Relaxed structures: Pm-3m TiRu(100) on Fm-3m SnTe(100)

2 cells of TiRu(100) on 1 of SnTe(100), with [01-1] along [011]; the film is strained by +3.4% and +3.4% in the plane and −0.9% along its normal. The learned potential PET-MAD placed the film on the substrate, for up to three pairs of terminations. DFT then relaxed up to 6 Å on each side of the interface, with the rest of the substrate held and the rest of the film rigid, and the same atoms of each slab alone.

The interface (8 Ru, 7 Sn, 7 Te and 8 Ti atoms), relaxed in r2SCAN+rVV10:
30
Lattice="4.4811 0 0 0 4.4811 0 0 0 44.8" pbc="T T F"
Te 2.231 2.232 6.769
Sn 0 0.02 6.873
Sn 2.232 2.244 9.791
Te 4.465 4.472 9.857
Sn 0 0 13.091
Te 2.24 2.24 13.091
Te 0 0 16.259
Sn 2.24 2.24 16.259
Sn 0 0 19.428
Te 2.24 2.24 19.428
Te 4.48 4.433 22.436
Sn 2.235 2.402 22.576
Sn 2.211 2.993 25.837
Te 4.451 0.763 26.058
Ru 2.21 0.762 27.682
Ru 4.451 3.007 27.677
Ti 4.451 0.757 29.134
Ti 2.211 2.995 29.114
Ru 4.451 2.991 30.649
Ru 2.211 0.75 30.65
Ti 4.451 0.746 32.139
Ti 2.21 2.987 32.136
Ru 2.21 0.745 33.654
Ru 4.451 2.985 33.654
Ti 4.449 0.746 35.114
Ti 2.209 2.987 35.114
Ru 2.21 0.738 36.728
Ru 4.451 2.978 36.728
Ti 4.455 0.744 38.02
Ti 2.214 2.985 38.02

The slab of Fm-3m SnTe(100) alone (7 Sn and 7 Te atoms), relaxed in r2SCAN+rVV10:
14
Lattice="4.4811 0 0 0 4.4811 0 0 0 32" pbc="T T F"
Te 2.231 2.232 6.517
Sn 0 0.02 6.621
Sn 2.232 2.244 9.539
Te 4.465 4.472 9.604
Sn 0 0 12.838
Te 2.24 2.24 12.838
Te 0 0 16.007
Sn 2.24 2.24 16.007
Sn 0 0 19.175
Te 2.24 2.24 19.175
Te 0.007 0.024 22.386
Sn 2.236 2.234 22.471
Sn 4.449 4.397 25.35
Te 2.241 2.257 25.479

The strained slab of Pm-3m TiRu(100) alone (8 Ru and 8 Ti atoms), relaxed in r2SCAN+rVV10:
16
Lattice="4.4811 0 0 0 4.4811 0 0 0 24" pbc="T T F"
Ru 2.209 0.709 6.96
Ru 4.449 2.95 6.96
Ti 4.449 0.71 8.101
Ti 2.208 2.95 8.101
Ru 2.208 0.71 9.781
Ru 4.449 2.95 9.781
Ti 4.449 0.71 11.143
Ti 2.208 2.95 11.143
Ru 2.208 0.709 12.733
Ru 4.449 2.949 12.733
Ti 4.448 0.711 14.192
Ti 2.207 2.951 14.192
Ru 2.208 0.702 15.807
Ru 4.449 2.943 15.807
Ti 4.453 0.708 17.099
Ti 2.212 2.949 17.099

The interface (8 Ru, 7 Sn, 7 Te and 8 Ti atoms), relaxed in r2SCAN+rVV10:
30
Lattice="4.4811 0 0 0 4.4811 0 0 0 44.8" pbc="T T F"
Te 2.231 2.232 6.682
Sn 0 0.02 6.786
Sn 2.232 2.244 9.704
Te 4.465 4.472 9.769
Sn 0 0 13.003
Te 2.24 2.24 13.003
Te 0 0 16.172
Sn 2.24 2.24 16.172
Sn 0 0 19.34
Te 2.24 2.24 19.34
Te 0 0.053 22.327
Sn 2.24 2.556 22.563
Sn 2.233 3.582 25.684
Te 4.474 1.374 25.886
Ti 2.233 1.351 27.797
Ti 4.474 3.601 27.793
Ru 4.474 1.357 29.2
Ru 2.233 3.598 29.201
Ti 2.233 1.356 30.764
Ti 4.474 3.596 30.764
Ru 4.474 1.355 32.198
Ru 2.234 3.595 32.198
Ti 2.232 1.354 33.765
Ti 4.473 3.595 33.765
Ru 4.479 1.354 35.2
Ru 2.238 3.595 35.2
Ti 2.236 1.35 36.853
Ti 4.477 3.591 36.853
Ru 4.479 1.352 38.027
Ru 2.238 3.593 38.027

The strained slab of Pm-3m TiRu(100) alone (8 Ru and 8 Ti atoms), relaxed in r2SCAN+rVV10:
16
Lattice="4.4811 0 0 0 4.4811 0 0 0 24" pbc="T T F"
Ti 2.233 1.334 6.908
Ti 4.474 3.572 6.909
Ru 4.47 1.328 8.2
Ru 2.229 3.568 8.2
Ti 2.23 1.329 9.842
Ti 4.471 3.57 9.843
Ru 4.471 1.33 11.244
Ru 2.23 3.571 11.244
Ti 2.229 1.33 12.837
Ti 4.47 3.571 12.837
Ru 4.476 1.33 14.272
Ru 2.235 3.571 14.272
Ti 2.233 1.326 15.926
Ti 4.474 3.567 15.926
Ru 4.476 1.328 17.099
Ru 2.235 3.569 17.099
